Relaxed crystal structures

BiCdS2Br (C2/m), relaxed in r2SCAN:
{"group": "C2/m", "cell": {"a": 13.072, "b": 4.03, "c": 9.657, "beta": 91.58}, "sites": [["Bi", "4i", 0.283, 0, 0.1941], ["Cd", "2a", 0, 0, 0], ["Cd", "2c", 0, 0, 0.5], ["S", "4i", 0.0812, 0, 0.7564], ["S", "4i", 0.3563, 0, 0.9464], ["Br", "4i", 0.3625, 0, 0.57]]}

AgBiSBr2 (Cmcm), relaxed in r2SCAN:
{"group": "Cmcm", "cell": {"a": 4.082, "b": 14.201, "c": 9.164}, "sites": [["Ag", "4a", 0, 0, 0], ["Bi", "4c", 0, 0.3007, 0.25], ["S", "4c", 0, 0.9228, 0.25], ["Br", "8f", 0, 0.6509, 0.4373]]}

LiBiSCl2 (Cmcm), relaxed in r2SCAN:
{"group": "Cmcm", "cell": {"a": 3.909, "b": 12.53, "c": 9.117}, "sites": [["Li", "4a", 0, 0, 0], ["Bi", "4c", 0, 0.2972, 0.25], ["S", "4c", 0, 0.9339, 0.25], ["Cl", "8f", 0, 0.642, 0.4487]]}

NaBiSI2 (Cmcm), relaxed in r2SCAN:
{"group": "Cmcm", "cell": {"a": 4.191, "b": 15.461, "c": 10.031}, "sites": [["Na", "4a", 0, 0, 0], ["Bi", "4c", 0, 0.3113, 0.25], ["S", "4c", 0, 0.9161, 0.25], ["I", "8f", 0, 0.648, 0.439]]}

KBiSCl2 (P21/m), relaxed in r2SCAN:
{"group": "P2_1/m", "cell": {"a": 8.67, "b": 3.988, "c": 8.803, "beta": 86.37}, "sites": [["Bi", "2e", 0.1921, 0.25, 0.3439], ["S", "2e", 0.3745, 0.75, 0.4025], ["Cl", "2e", 0.3017, 0.25, 1.0541], ["Cl", "2e", 0.0952, 0.25, 0.6633], ["K", "2e", 0.3535, 0.75, 0.7854]]}

KBiSI2 (P21/m), relaxed in r2SCAN:
{"group": "P2_1/m", "cell": {"a": 9.397, "b": 4.169, "c": 9.613, "beta": 84.86}, "sites": [["Bi", "2e", 0.2031, 0.25, 0.3626], ["S", "2e", 0.3696, 0.75, 0.411], ["I", "2e", 0.2929, 0.25, 0.0557], ["I", "2e", 0.0768, 0.25, 0.6877], ["K", "2e", 0.3819, 0.75, 0.7576]]}

CsBiSI2 (P21/m), relaxed in r2SCAN:
{"group": "P2_1/m", "cell": {"a": 9.917, "b": 4.2, "c": 10.188, "beta": 83.36}, "sites": [["Bi", "2e", 0.1972, 0.25, 0.3678], ["S", "2e", 0.3529, 0.75, 0.4115], ["I", "2e", 0.2833, 0.25, 0.0754], ["I", "2e", 0.0644, 0.25, 0.6775], ["Cs", "2e", 0.3772, 0.75, 0.7618]]}
